Relaxed surfaces of In2Ge2O7 (P21/c)

Miller indices refer to the conventional cell with roughly a = 4.9 Å, b = 10.6 Å, c = 5.5 Å, beta = 96.0°. A slab's termination, or an adsorbate's site, needn't be the most stable one. Unless it was free, the lattice is the bulk crystal's, which may come from another functional.

A (100) slab (12 Ge, 12 In and 42 O atoms), relaxed in r2SCAN+rVV10:
66
Lattice="5.4403 0 0 0 10.474 0 0 0 28.0095" pbc="T T F"
O 0.348 2.059 7.055
O 3.068 3.178 7.055
O 2.807 0.526 7.448
O 0.086 4.711 7.448
Ge 1.942 2.009 7.758
Ge 4.662 3.228 7.758
In 5.036 6.339 8.473
In 2.316 9.372 8.473
O 1.493 7.445 8.62
O 4.213 8.266 8.62
O 3.411 5.352 9.295
O 0.691 10.359 9.295
O 1.825 2.399 9.502
O 4.545 2.838 9.502
Ge 2.227 6.41 9.88
Ge 4.947 9.301 9.88
O 0.699 5.673 10.408
O 3.419 10.038 10.408
In 3.27 1.65 10.804
In 0.55 3.587 10.804
O 2.974 7.294 11.197
O 0.254 8.417 11.197
O 5.076 1.993 11.983
O 2.355 3.244 11.983
In 4.802 6.817 12.257
In 2.082 8.894 12.257
O 2.023 0.48 12.459
O 4.743 4.757 12.459
Ge 0.627 1.256 13.213
Ge 3.347 3.981 13.213
O 0.951 7.517 13.522
O 3.671 8.194 13.522
O 5.175 0 14.005
O 2.455 5.237 14.005
O 1.238 2.28 14.488
O 3.958 2.957 14.488
Ge 1.562 6.493 14.797
Ge 4.282 9.218 14.797
O 0.166 5.718 15.551
O 2.886 9.994 15.551
In 2.827 1.58 15.753
In 0.107 3.657 15.753
O 2.554 7.23 16.026
O 5.274 8.481 16.026
O 4.656 2.057 16.813
O 1.935 3.18 16.813
In 4.359 6.887 17.205
In 1.639 8.824 17.205
O 1.49 0.436 17.602
O 4.21 4.801 17.602
Ge 5.403 1.173 18.129
Ge 2.683 4.064 18.129
O 0.364 7.636 18.507
O 3.084 8.075 18.507
O 4.218 0.115 18.715
O 1.498 5.122 18.715
O 0.697 2.208 19.389
O 3.417 3.029 19.389
In 2.593 1.102 19.537
In 5.314 4.135 19.537
Ge 0.247 7.246 20.252
Ge 2.967 8.465 20.252
O 4.823 5.763 20.562
O 2.103 9.948 20.562
O 1.841 7.296 20.954
O 4.561 8.415 20.954

A (010) slab (4 Ge, 4 In and 14 O atoms), relaxed in r2SCAN+rVV10:
22
Lattice="4.9349 0 0 -0.5854 5.4087 0 0 0 24.1393" pbc="T T F"
O 1.621 3.509 7.139
O 4.188 0.499 7.373
In 0.235 2.218 7.975
Ge 2.639 4.611 8.063
O 3.705 3.489 8.959
O 1.509 5.395 9.154
O 0.805 2.184 9.995
Ge 1.703 0.813 10.625
In 4.109 3.216 11.038
O 0.056 5.12 11.468
O 3.06 1.402 11.56
O 2.768 4.106 12.579
O 0.349 2.416 12.671
In 4.401 0.512 13.102
Ge 1.41 3.517 13.514
O 0.512 4.888 14.145
O 1.802 2.69 14.986
O 3.997 0.785 15.18
Ge 2.932 1.907 16.076
In -0.058 4.923 16.165
O 3.896 3.203 16.767
O 1.914 0.804 17

A (011) slab (12 Ge, 12 In and 42 O atoms), relaxed in r2SCAN+rVV10:
66
Lattice="4.9349 0 0 -0.5854 11.7881 0 0 0 28.7847" pbc="T T F"
O 2.119 1.496 7.019
O 3.196 10.974 7.567
In 0.612 2.72 7.689
O 4.041 4.122 7.744
Ge 3.052 0.631 8.228
O 0.489 8.016 8.21
In 4.087 9.486 8.559
O 4.359 1.565 9
O 2.217 5.911 9.01
Ge 3.057 4.385 9.177
O 1.747 3.201 9.353
O 1.946 0.244 9.516
Ge 1.417 7.375 9.536
O 2.735 8.509 9.878
O 0.009 9.929 10.442
O 4.038 4.264 10.641
In 0.249 2.399 10.839
O 0.497 7.188 11.041
Ge 1.075 11.186 11.003
In 3.772 8.768 11.737
O 0.81 0.639 11.906
O 2.441 10.579 11.89
O 1.354 3.806 12.001
In -0.005 5.498 12.171
O 3.543 1.934 12.269
O 3.308 6.982 12.681
Ge 2.623 3.221 13.032
In 4.056 0.107 13.235
O -0.309 10.041 13.274
O 3.743 4.421 13.641
O 1.103 5.676 14.037
Ge 2.376 6.858 14.177
O 1.882 2.482 14.392
O 1.589 8.376 14.392
Ge 0.803 9.893 14.608
O 2.075 11.076 14.748
O 0.021 0.543 15.144
In 4.643 4.857 15.549
O 3.487 6.711 15.511
Ge 1.141 1.742 15.752
O -0.129 9.77 16.104
O 0.221 3.029 16.516
In 3.184 11.254 16.614
O 2.41 1.157 16.784
O 2.954 4.325 16.878
O 0.738 6.172 16.895
In 4.341 7.983 17.047
O 2.682 9.563 17.744
Ge 2.103 5.565 17.782
In 3.516 2.565 17.946
O 4.661 0.7 18.144
O 3.169 6.822 18.342
O 0.444 8.242 18.906
Ge 1.762 9.376 19.248
O 1.818 4.719 19.269
O 2.017 1.762 19.432
Ge 0.707 0.578 19.607
O 4.34 3.398 19.784
O 0.962 10.84 19.774
In 4.027 7.265 20.226
Ge 0.712 4.332 20.556
O 2.689 8.735 20.574
O 4.658 0.841 21.041
In 3.152 2.244 21.096
O -0.018 5.777 21.218
O 1.645 3.467 21.766

A (101) slab (12 Ge, 12 In and 42 O atoms), relaxed in r2SCAN+rVV10 with the first 22 atoms held:
66
Lattice="7.7284 0 0 0 10.474 0 0 0 23.6629" pbc="T T F"
O 1.156 5.715 10.624
O 2.503 2.281 10.674
O 0.598 8.453 10.741
In 0.786 3.664 10.935
Ge 2.707 6.504 10.891
Ge 5.021 3.97 11.045
O 3.864 5.237 10.968
In 6.942 6.81 11.001
O 7.13 2.021 11.195
O 6.572 4.759 11.312
O 5.225 8.193 11.262
O 4.605 2.956 12.401
O 3.258 9.996 12.351
O 2.7 7.258 12.468
Ge 4.809 9.207 12.618
O 5.966 0 12.695
In 2.888 1.573 12.662
In 1.315 8.901 12.728
Ge 7.123 1.267 12.772
O 1.504 3.216 12.921
O 0.945 0.478 13.039
O 7.327 7.518 12.989
O 1.03 4.86 6.917
O 6.041 5.042 7.015
O 6.325 2.518 7.105
O 4.596 7.993 7.236
In 4.419 3.471 7.502
Ge 7.429 3.914 7.463
O 2.887 2.193 7.718
O 3.685 5.423 7.735
Ge 5.179 6.441 7.706
O 0.787 8.127 7.794
In 1.904 6.47 7.898
O 0.16 3.196 8.992
O 6.712 9.934 8.971
O 1.518 0.203 9.122
O 6.07 6.885 9.13
Ge 0.59 9.209 9.132
Ge 2.861 1.321 9.226
In 6.436 1.509 9.204
In 4.825 8.842 9.215
O 4.37 0.422 9.426
O 5.045 3.132 9.511
O 2.999 7.528 9.509
O 6.831 2.291 14.154
O 5.46 5.659 14.237
O 4.785 8.369 14.152
In 5.005 3.605 14.448
Ge 6.969 6.558 14.437
O 3.761 1.648 14.533
Ge 1.512 3.972 14.53
O 0.584 5.44 14.54
In 3.394 6.746 14.459
O 3.118 4.697 14.691
O 1.942 8.433 14.671
In 0.197 1.233 15.765
O 6.145 0.186 15.928
O 1.315 2.89 15.869
O 6.943 7.43 15.945
Ge 4.651 1.204 15.957
In 5.411 8.708 16.161
Ge 2.401 9.151 16.2
O 5.235 2.756 16.427
O 3.505 7.755 16.558
O 3.79 10.279 16.647
O 1.072 10.097 16.746

A (010) slab (8 Ge, 8 In and 28 O atoms), relaxed in r2SCAN+rVV10 with the first 26 atoms held:
44
Lattice="4.9349 0 0 -0.5854 5.4087 0 0 0 34.6133" pbc="T T F"
O 0 5.152 11.472
O 2.941 1.542 11.732
O 2.648 4.246 12.407
O 0.293 2.448 12.667
In 4.35 0.527 13.116
Ge 1.402 3.569 13.421
O 0.481 4.845 14.21
O 2.175 2.704 14.688
O 3.868 0.563 15.166
Ge 2.947 1.84 15.955
In -0.001 4.882 16.261
O 4.057 2.961 16.709
O 1.701 1.163 16.969
O 1.409 3.867 17.644
O 4.349 0.257 17.904
In 0.292 2.178 18.353
Ge 2.655 4.544 18.658
O 3.575 3.268 19.447
O 2.467 0 19.925
O 0.774 2.141 20.403
Ge 1.695 0.864 21.192
In 4.057 3.231 21.498
O 0 5.152 21.946
O 2.941 1.542 22.206
O 2.648 4.246 22.881
O 0.293 2.448 23.141
O 1.602 3.611 7.174
O 4.205 0.556 7.372
In 0.251 2.273 7.987
Ge 2.662 4.679 8.089
O 3.723 3.53 8.949
O 2.223 0.042 9.279
O 0.768 2.189 10.013
Ge 1.691 0.859 10.707
In 4.058 3.249 11.032
In 4.35 0.545 23.581
Ge 1.398 3.563 23.907
O 0.476 4.894 24.6
O 1.93 2.746 25.334
O 4.016 0.826 25.665
Ge 2.954 1.975 26.525
In -0.042 4.977 26.626
O 3.913 3.26 27.242
O 1.895 0.907 27.439

A (011) slab (20 Ge, 20 In and 70 O atoms), relaxed in r2SCAN+rVV10 with the first 42 atoms held:
110
Lattice="4.9349 0 0 -0.5854 11.7881 0 0 0 38.3962" pbc="T T F"
Ge 0.817 9.898 14.579
O 2.063 11.11 14.716
O 0 0.568 15.092
O 3.471 6.698 15.548
In 4.641 4.878 15.606
Ge 1.11 1.753 15.742
O -0.104 9.783 16.075
O 0.189 3.039 16.514
In 3.179 11.255 16.542
O 2.356 1.162 16.809
O 0.823 6.283 16.782
In 4.349 7.978 17.049
O 2.99 4.406 17.076
O 2.697 9.45 17.515
Ge 2.069 5.692 17.849
O 4.642 0.747 18.043
In 3.472 2.567 17.985
O 3.178 6.877 18.499
O 0.53 8.123 18.875
Ge 1.776 9.335 19.011
O 1.297 4.963 19.198
O 1.004 10.857 19.198
Ge 0.817 0.592 19.385
O 2.063 1.804 19.521
O 4.35 3.05 19.897
In 4.056 7.36 20.411
O 2.886 9.179 20.353
Ge 0.524 4.234 20.547
O 4.831 0.476 20.881
In 3.179 1.949 21.347
O 4.538 5.521 21.32
O 1.77 3.644 21.615
O 0.238 8.764 21.587
O 2.404 6.887 21.882
In 3.763 10.459 21.854
O 2.697 0.144 22.321
Ge 1.484 8.174 22.655
O 4.057 3.229 22.849
In 2.887 5.049 22.79
O 2.593 9.358 23.305
O -0.055 10.605 23.681
Ge 1.776 0.029 23.817
O 2.129 1.506 7.021
O 3.213 10.978 7.56
In 0.616 2.715 7.702
O 4.048 4.12 7.762
Ge 3.058 0.628 8.225
O 0.482 8.01 8.21
In 4.079 9.479 8.561
O 4.355 1.563 9.012
O 2.21 5.904 9.007
Ge 3.058 4.385 9.19
O 1.749 3.197 9.371
O 1.932 0.213 9.485
Ge 1.408 7.367 9.536
O 2.728 8.498 9.879
O -0.009 9.919 10.446
O 4.036 4.271 10.657
In 0.249 2.413 10.847
O 0.494 7.181 11.042
Ge 1.062 11.179 10.985
In 3.752 8.756 11.746
O 0.813 0.643 11.891
O 2.434 10.579 11.865
O 1.348 3.801 12.038
In -0.001 5.501 12.192
O 3.54 1.949 12.272
O 3.331 6.963 12.703
Ge 2.634 3.234 13.057
In 4.048 0.105 13.195
O -0.314 10.042 13.26
O 3.753 4.429 13.677
O 1.094 5.699 14.052
Ge 2.379 6.861 14.191
O 1.692 8.442 14.273
O 1.961 2.522 14.468
O 0.632 7.404 23.928
O 0.901 1.485 24.124
Ge 0.214 3.066 24.205
O 1.5 4.228 24.344
O 3.775 5.498 24.719
O 2.322 11.672 25.136
In 3.48 9.822 25.201
Ge -0.041 6.693 25.339
O 4.197 2.963 25.693
O 3.988 7.978 26.125
In 2.594 4.425 26.204
O 1.246 6.125 26.358
O 1.78 9.284 26.505
O -0.426 11.136 26.531
In 3.777 1.171 26.65
O 2.099 2.745 27.354
Ge 0.946 10.536 27.411
In 2.345 7.514 27.549
O 3.492 5.655 27.739
O 2.603 0.007 27.95
O 4.8 1.428 28.517
Ge 1.186 2.56 28.86
O 0.661 9.713 28.911
O 0.844 6.73 29.026
Ge 4.47 5.542 29.206
O 0.383 4.023 29.389
O 3.173 8.363 29.384
In 3.45 0.447 29.836
O 2.111 1.917 30.186
Ge 4.47 9.299 30.172
O 3.48 5.807 30.634
In 1.977 7.212 30.694
O 3.729 10.737 30.837
O 0.464 8.42 31.375

A (100) slab (20 Ge, 20 In and 70 O atoms), relaxed in r2SCAN+rVV10 with the first 42 atoms held:
110
Lattice="5.4403 0 0 0 10.474 0 0 0 37.822" pbc="T T F"
O 1.216 2.281 14.641
O 3.937 2.956 14.641
Ge 1.512 6.504 14.68
Ge 4.232 9.207 14.68
O 0.144 5.715 15.458
O 2.864 9.996 15.458
In 2.776 1.573 15.933
In 0.056 3.664 15.933
O 2.507 7.258 15.903
O 5.227 8.453 15.903
O 4.591 2.021 17.013
O 1.871 3.216 17.013
In 4.323 6.81 16.983
In 1.603 8.901 16.983
O 1.514 0.478 17.458
O 4.234 4.759 17.458
Ge 0.146 1.267 18.236
Ge 2.866 3.97 18.236
O 0.442 7.518 18.274
O 3.162 8.193 18.274
O 4.644 0 18.911
O 1.924 5.237 18.911
O 0.685 2.281 19.548
O 3.405 2.956 19.548
Ge 0.981 6.504 19.586
Ge 3.701 9.207 19.586
O 5.053 5.715 20.364
O 2.333 9.996 20.364
In 2.245 1.573 20.84
In 4.965 3.664 20.84
O 1.976 7.258 20.81
O 4.696 8.453 20.81
O 4.06 2.021 21.919
O 1.34 3.216 21.919
In 3.792 6.81 21.889
In 1.071 8.901 21.889
O 0.983 0.478 22.364
O 3.703 4.759 22.364
Ge 5.055 1.267 23.142
Ge 2.335 3.97 23.142
O 5.351 7.518 23.181
O 2.631 8.193 23.181
O 0.304 2.056 7.13
O 3.025 3.181 7.13
O 2.76 0.534 7.483
O 0.04 4.703 7.483
Ge 1.899 2.011 7.829
Ge 4.619 3.226 7.829
In 4.936 6.343 8.455
In 2.216 9.368 8.455
O 1.399 7.436 8.58
O 4.119 8.275 8.58
O 3.318 5.344 9.276
O 0.598 10.367 9.276
O 1.798 2.388 9.58
O 4.519 2.849 9.58
Ge 2.129 6.407 9.846
Ge 4.849 9.304 9.846
O 0.613 5.669 10.402
O 3.334 10.042 10.402
In 3.261 1.651 10.88
In 0.541 3.586 10.88
O 2.895 7.31 11.134
O 0.175 8.401 11.134
O 5.063 2.018 12.091
O 2.343 3.219 12.091
In 4.707 6.783 12.184
In 1.987 8.928 12.184
O 2.034 0.515 12.494
O 4.754 4.722 12.494
Ge 0.66 1.292 13.299
Ge 3.38 3.945 13.299
O 0.875 7.504 13.417
O 3.595 8.207 13.417
O 2.547 5.324 13.948
O 5.267 10.387 13.948
O 4.021 0.087 23.874
O 1.301 5.15 23.874
O 0.252 2.267 24.405
O 2.972 2.97 24.405
Ge 0.467 6.529 24.523
Ge 3.187 9.182 24.523
O 4.534 5.752 25.328
O 1.813 9.959 25.328
In 1.86 1.546 25.638
In 4.58 3.691 25.638
O 1.504 7.255 25.731
O 4.225 8.456 25.731
O 3.673 2.073 26.688
O 0.952 3.164 26.688
In 3.306 6.888 26.942
In 0.586 8.823 26.942
O 0.514 0.432 27.42
O 3.234 4.805 27.42
Ge 4.439 1.17 27.976
Ge 1.718 4.067 27.976
O 4.769 7.625 28.242
O 2.049 8.086 28.242
O 3.249 0.107 28.546
O 0.529 5.13 28.546
O 5.168 2.199 29.242
O 2.448 3.038 29.242
In 1.631 1.106 29.367
In 4.351 4.131 29.367
Ge 4.668 7.248 29.993
Ge 1.948 8.463 29.993
O 3.807 5.771 30.339
O 1.087 9.94 30.339
O 0.823 7.293 30.692
O 3.543 8.418 30.692
